Relaxed crystal structures

Ta2Ga2C (P63/mmc), relaxed in r2SCAN:
{"group": "P6_3/mmc", "cell": {"a": 3.091, "c": 18.569}, "sites": [["Ta", "4f", "1/3", "2/3", 0.0668], ["Ga", "4f", "1/3", "2/3", 0.6842], ["C", "2a", 0, 0, 0]]}

Ta2Ga2C (P-3m1), relaxed in r2SCAN:
{"group": "P-3m1", "cell": {"a": 3.167, "c": 8.536}, "sites": [["Ta", "2d", "1/3", "2/3", 0.1384], ["Ga", "2d", "2/3", "1/3", 0.3874], ["C", "1a", 0, 0, 0]]}

Ta2Sn2C (P-3m1), relaxed in r2SCAN:
{"group": "P-3m1", "cell": {"a": 3.167, "c": 10.943}, "sites": [["Ta", "2d", "1/3", "2/3", 0.1096], ["Sn", "2d", "2/3", "1/3", 0.338], ["C", "1a", 0, 0, 0]]}

Ta3In2C2 (P63/mmc), relaxed in r2SCAN:
{"group": "P6_3/mmc", "cell": {"a": 3.16, "c": 25.216}, "sites": [["Ta", "2a", 0, 0, 0], ["Ta", "4f", "2/3", "1/3", 0.099], ["In", "4e", 0, 0, 0.1941], ["C", "4f", "1/3", "2/3", 0.0521]]}

Ta3Sn2C2 (P63/mmc), relaxed in r2SCAN:
{"group": "P6_3/mmc", "cell": {"a": 3.142, "c": 27.938}, "sites": [["Ta", "2a", 0, 0, 0], ["Ta", "4f", "2/3", "1/3", 0.0903], ["Sn", "4e", 0, 0, 0.1802], ["C", "4f", "1/3", "2/3", 0.0469]]}

Ta3Tl2C2 (P63/mmc), relaxed in r2SCAN:
{"group": "P6_3/mmc", "cell": {"a": 3.184, "c": 25.469}, "sites": [["Ta", "2a", 0, 0, 0], ["Ta", "4f", "2/3", "1/3", 0.097], ["Tl", "4e", 0, 0, 0.1934], ["C", "4f", "1/3", "2/3", 0.0515]]}

Ta2In2C (P63/mmc), relaxed in r2SCAN:
{"group": "P6_3/mmc", "cell": {"a": 3.177, "c": 19.974}, "sites": [["Ta", "4f", "1/3", "2/3", 0.0598], ["In", "4f", "1/3", "2/3", 0.6795], ["C", "2a", 0, 0, 0]]}

Ta3Cd2C2 (R-3m), relaxed in r2SCAN:
{"group": "R-3m", "cell": {"a": 3.139, "c": 36.882}, "sites": [["Ta", "3a", 0, 0, 0], ["Ta", "6c", 0, 0, 0.2659], ["Cd", "6c", 0, 0, 0.1335], ["C", "6c", 0, 0, 0.3694]]}

Ta2CdC (P-3m1), relaxed in r2SCAN:
{"group": "P-3m1", "cell": {"a": 3.114, "c": 14.739}, "sites": [["Ta", "2d", "1/3", "2/3", 0.0845], ["Ta", "2d", "2/3", "1/3", 0.2512], ["Cd", "2d", "1/3", "2/3", 0.4163], ["C", "2c", 0, 0, 0.1685]]}

Ta4CdC2 (P63/mmc), relaxed in r2SCAN:
{"group": "P6_3/mmc", "cell": {"a": 3.115, "c": 24.619}, "sites": [["Ta", "4f", "1/3", "2/3", 0.0507], ["Ta", "4f", "2/3", "1/3", 0.1502], ["Cd", "2c", "1/3", "2/3", 0.25], ["C", "4e", 0, 0, 0.101]]}

Ta2CdC (R-3m), relaxed in r2SCAN:
{"group": "R-3m", "cell": {"a": 3.105, "c": 44.411}, "sites": [["Ta", "6c", 0, 0, 0.3612], ["Ta", "6c", 0, 0, 0.2496], ["Cd", "6c", 0, 0, 0.1388], ["C", "6c", 0, 0, 0.0559]]}

MgTa2C (P-3m1), relaxed in r2SCAN:
{"group": "P-3m1", "cell": {"a": 3.111, "c": 14.978}, "sites": [["Ta", "2d", "1/3", "2/3", 0.0829], ["Ta", "2d", "2/3", "1/3", 0.248], ["Mg", "2d", "1/3", "2/3", 0.4121], ["C", "2c", 0, 0, 0.1659]]}

Ta2CdC (P-3m1), relaxed in PBEsol:
{"group": "P-3m1", "cell": {"a": 3.1, "c": 14.601}, "sites": [["Ta", "2d", "1/3", "2/3", 0.085], ["Ta", "2d", "2/3", "1/3", 0.2521], ["Cd", "2d", "1/3", "2/3", 0.4169], ["C", "2c", 0, 0, 0.1692]]}

Ta2ZnC (P-3m1), relaxed in PBEsol:
{"group": "P-3m1", "cell": {"a": 3.086, "c": 13.564}, "sites": [["Ta", "2d", "1/3", "2/3", 0.0911], ["Ta", "2d", "2/3", "1/3", 0.2722], ["Zn", "2d", "1/3", "2/3", 0.4306], ["C", "2c", 0, 0, 0.182]]}

Ta2CdC (R-3m), relaxed in PBEsol:
{"group": "R-3m", "cell": {"a": 3.095, "c": 44.076}, "sites": [["Ta", "6c", 0, 0, 0.3052], ["Ta", "6c", 0, 0, 0.4169], ["Cd", "6c", 0, 0, 0.1949], ["C", "6c", 0, 0, 0.0561]]}

Ta2InC (P63/mmc), relaxed in r2SCAN:
{"group": "P6_3/mmc", "cell": {"a": 3.138, "c": 30.051}, "sites": [["Ta", "4f", "1/3", "2/3", 0.0411], ["Ta", "4f", "2/3", "1/3", 0.1229], ["In", "4f", "1/3", "2/3", 0.2029], ["C", "4e", 0, 0, 0.082]]}

Ta3In2C2 (P-3m1), relaxed in r2SCAN:
{"group": "P-3m1", "cell": {"a": 3.162, "c": 25.201}, "sites": [["C", "1a", 0, 0, 0], ["Ta", "2d", "1/3", "2/3", 0.0528], ["C", "2d", "2/3", "1/3", 0.1033], ["Ta", "2c", 0, 0, 0.1498], ["In", "2d", "1/3", "2/3", 0.2453], ["In", "2d", "1/3", "2/3", 0.3572], ["Ta", "2d", "2/3", "1/3", 0.4523], ["C", "1b", 0, 0, 0.5]]}
